Relaxed structures: Zr3PbO8

One point defect at a time was put into Zr3PbO8: O vacancy (3-fold site); Zr vacancy (4-fold site). The perfect cell has 24 atoms. Its lattice was held, and the atoms relaxed.

Zr3PbO8 (I-42m), relaxed in HSE06:
{"group": "I-42m", "cell": {"a": 5.123, "c": 10.607}, "sites": [["O", "8i", 0.2263, 0.2263, 0.3429], ["O", "8i", 0.2458, 0.2458, 0.0978], ["Pb", "2a", 0, 0, 0], ["Zr", "2b", 0, 0, 0.5], ["Zr", "4d", 0, 0.5, 0.25]]}

Zr3PbO8 (I-42m), relaxed in PBEsol:
{"group": "I-42m", "cell": {"a": 5.127, "c": 10.572}, "sites": [["O", "8i", 0.2277, 0.2277, 0.3444], ["O", "8i", 0.2478, 0.2478, 0.1004], ["Pb", "2a", 0, 0, 0], ["Zr", "2b", 0, 0, 0.5], ["Zr", "4d", 0, 0.5, 0.25]]}

Zr3PbO8 (I-42m), relaxed in r2SCAN+rVV10:
{"group": "I-42m", "cell": {"a": 5.132, "c": 10.598}, "sites": [["O", "8i", 0.2282, 0.2282, 0.344], ["O", "8i", 0.247, 0.247, 0.0992], ["Pb", "2a", 0, 0, 0], ["Zr", "2b", 0, 0, 0.5], ["Zr", "4d", 0, 0.5, 0.25]]}

A neutral O vacancy (3-fold site) in Zr3PbO8 (I-42m), 24-atom cell, relaxed in HSE06:
23
Lattice="-2.5614 2.5614 5.3034 2.5614 -2.5614 5.3034 5.1229 5.1229 0" pbc="T T T"
Pb -0.004 0.004 0.166
O 1.234 1.373 1.62
O 3.75 3.889 1.62
O 4.038 1.085 3.674
O 1.08 4.043 3.652
O -1.172 1.172 3.767
O 1.45 0.534 4.152
O 4.588 3.673 4.152
Pb 2.58 2.543 5.154
Zr 5.045 0.078 5.322
Zr -0.052 0.052 5.364
O 1.236 -1.236 6.432
O 3.873 1.25 6.468
O 1.139 3.984 6.521
O -1.313 1.313 6.637
O 1.175 1.246 6.862
O 3.877 3.948 6.862
Zr 2.446 0.102 7.892
Zr 0.064 2.698 7.854
Zr 5.021 2.677 7.892
Zr 2.425 5.059 7.854
O 1.129 1.231 9.506
O 3.892 3.994 9.506

A neutral O vacancy (3-fold site) in Zr3PbO8 (I-42m), 24-atom cell, relaxed in PBEsol:
23
Lattice="-2.5633 2.5633 5.286 2.5633 -2.5633 5.286 5.1267 5.1267 0" pbc="T T T"
Pb 0.01 -0.01 0.147
O 1.247 1.372 1.577
O 3.754 3.879 1.577
O 4.027 1.1 3.692
O 1.098 4.028 3.676
O -1.193 1.193 3.786
O 1.427 0.566 4.122
O 4.561 3.7 4.122
Pb 2.578 2.549 5.132
Zr 5.049 0.078 5.318
Zr -0.055 0.055 5.365
O 1.232 -1.232 6.435
O 3.878 1.249 6.482
O 1.152 3.975 6.511
O -1.291 1.291 6.667
O 1.199 1.254 6.819
O 3.873 3.927 6.819
Zr 0.073 2.692 7.832
Zr 2.435 5.054 7.832
Zr 2.455 0.101 7.866
Zr 5.026 2.672 7.866
O 1.134 1.26 9.432
O 3.867 3.992 9.432

A neutral O vacancy (3-fold site) in Zr3PbO8 (I-42m), 24-atom cell, relaxed in r2SCAN:
23
Lattice="-2.5716 2.5716 5.3265 2.5716 -2.5716 5.3265 5.1433 5.1433 0" pbc="T T T"
Pb -0.001 0.001 0.166
O 1.237 1.375 1.627
O 3.768 3.906 1.627
O 4.049 1.094 3.689
O 1.093 4.05 3.666
O -1.183 1.183 3.789
O 1.453 0.542 4.172
O 4.602 3.69 4.172
Pb 2.586 2.557 5.175
Zr 5.063 0.08 5.345
Zr -0.051 0.051 5.392
O 1.235 -1.235 6.467
O 3.89 1.253 6.489
O 1.144 4 6.543
O -1.307 1.307 6.682
O 1.192 1.259 6.89
O 3.884 3.951 6.89
Zr 2.456 0.101 7.928
Zr 0.064 2.707 7.889
Zr 5.043 2.687 7.928
Zr 2.436 5.079 7.889
O 1.139 1.246 9.54
O 3.897 4.004 9.54

A neutral O vacancy (3-fold site) in Zr3PbO8 (I-42m), 24-atom cell, relaxed in r2SCAN+rVV10:
23
Lattice="-2.5661 2.5661 5.2989 2.5661 -2.5661 5.2989 5.1322 5.1322 0" pbc="T T T"
Pb 0.003 -0.003 0.159
O 1.243 1.372 1.594
O 3.76 3.889 1.594
O 4.04 1.093 3.687
O 1.084 4.048 3.67
O -1.187 1.187 3.793
O 1.438 0.554 4.139
O 4.578 3.694 4.139
Pb 2.581 2.551 5.144
Zr 5.055 0.077 5.325
Zr -0.054 0.054 5.373
O 1.236 -1.236 6.444
O 3.879 1.253 6.478
O 1.151 3.981 6.516
O -1.302 1.302 6.668
O 1.198 1.254 6.841
O 3.878 3.934 6.841
Zr 2.457 0.099 7.887
Zr 0.07 2.692 7.852
Zr 5.033 2.675 7.887
Zr 2.44 5.062 7.852
O 1.121 1.249 9.47
O 3.884 4.011 9.47

A neutral Zr vacancy (4-fold site) in Zr3PbO8 (I-42m), 24-atom cell, spin-polarized, relaxed in HSE06:
23
Lattice="-2.5614 2.5614 5.3034 2.5614 -2.5614 5.3034 5.1229 5.1229 0" pbc="T T T"
O 3.661 3.78 1.596
O 1.539 1.684 1.679
Zr 0 2.561 2.829
O 1.111 -1.11 3.702
O 4.012 1.11 3.702
O 1.237 4.06 3.667
O 3.886 6.185 3.667
O 3.968 3.613 4.215
O 1.047 1.484 4.371
Pb 2.551 -2.491 5.253
Pb 2.572 2.491 5.253
Zr 0.109 5.092 5.307
Zr 5.014 5.153 5.307
O 1.535 3.958 6.286
O 3.588 6.288 6.286
O 1.419 -1.172 6.371
O 3.703 1.172 6.371
O 4.024 3.904 6.899
O 1.022 0.877 6.982
Zr 2.561 5.123 7.795
Zr 5.123 2.561 7.9
O 3.717 4.071 9.519
O 1.515 1.077 9.675

A neutral Zr vacancy (4-fold site) in Zr3PbO8 (I-42m), 24-atom cell, spin-polarized, relaxed in PBEsol:
23
Lattice="-2.5633 2.5633 5.286 2.5633 -2.5633 5.286 5.1267 5.1267 0" pbc="T T T"
O 3.685 3.822 1.536
O 1.486 1.687 1.601
Zr 0 2.563 2.794
O 1.237 4.012 3.689
O 3.89 6.241 3.689
O 4.312 1.141 3.766
O 5.941 3.985 3.766
O 3.804 3.741 4.126
O 1.11 1.432 4.281
Pb 2.562 -2.485 5.28
Pb 2.564 2.485 5.28
Zr 0.081 5.078 5.295
Zr 5.046 5.175 5.295
O 1.475 3.939 6.317
O 3.651 6.314 6.317
O 1.395 -1.185 6.414
O 3.732 1.185 6.414
O 4.005 3.868 6.822
O 1.077 0.876 6.887
Zr 2.563 5.127 7.752
Zr 5.127 2.563 7.92
O 3.886 3.949 9.412
O 1.453 1.131 9.567

A neutral Zr vacancy (4-fold site) in Zr3PbO8 (I-42m), 24-atom cell, spin-polarized, relaxed in r2SCAN:
23
Lattice="-2.5716 2.5716 5.3265 2.5716 -2.5716 5.3265 5.1433 5.1433 0" pbc="T T T"
O 3.683 3.798 1.607
O 1.531 1.693 1.667
Zr 0 2.572 2.826
O 4.024 1.133 3.731
O 6.263 4.011 3.731
O 1.257 4.058 3.691
O 3.887 6.229 3.691
O 3.983 3.649 4.231
O 1.047 1.474 4.37
Pb 2.567 -2.5 5.265
Pb 2.576 2.5 5.265
Zr 0.102 5.111 5.334
Zr 5.041 5.176 5.334
O 1.527 3.968 6.325
O 3.616 6.318 6.325
O 1.412 -1.19 6.409
O 3.731 1.19 6.409
O 4.032 3.916 6.934
O 1.04 0.879 6.994
Zr 2.572 5.143 7.843
Zr 5.143 2.572 7.939
O 3.732 4.066 9.558
O 1.525 1.098 9.696

A neutral Zr vacancy (4-fold site) in Zr3PbO8 (I-42m), 24-atom cell, spin-polarized, relaxed in r2SCAN+rVV10:
23
Lattice="-2.5661 2.5661 5.2989 2.5661 -2.5661 5.2989 5.1322 5.1322 0" pbc="T T T"
O 3.676 3.796 1.588
O 1.532 1.662 1.659
Zr 0 2.566 2.804
O 1.135 -1.129 3.712
O 3.998 1.129 3.712
O 1.257 4.048 3.679
O 3.875 6.216 3.679
O 3.972 3.637 4.203
O 1.047 1.466 4.337
Pb 2.567 -2.492 5.243
Pb 2.566 2.492 5.243
Zr 0.101 5.102 5.304
Zr 5.032 5.162 5.304
O 1.519 3.955 6.303
O 3.614 6.309 6.303
O 1.418 -1.175 6.381
O 3.714 1.175 6.381
O 4.022 3.903 6.887
O 1.034 0.904 6.957
Zr 2.566 5.132 7.809
Zr 5.132 2.566 7.899
O 3.726 4.061 9.502
O 1.519 1.1 9.636
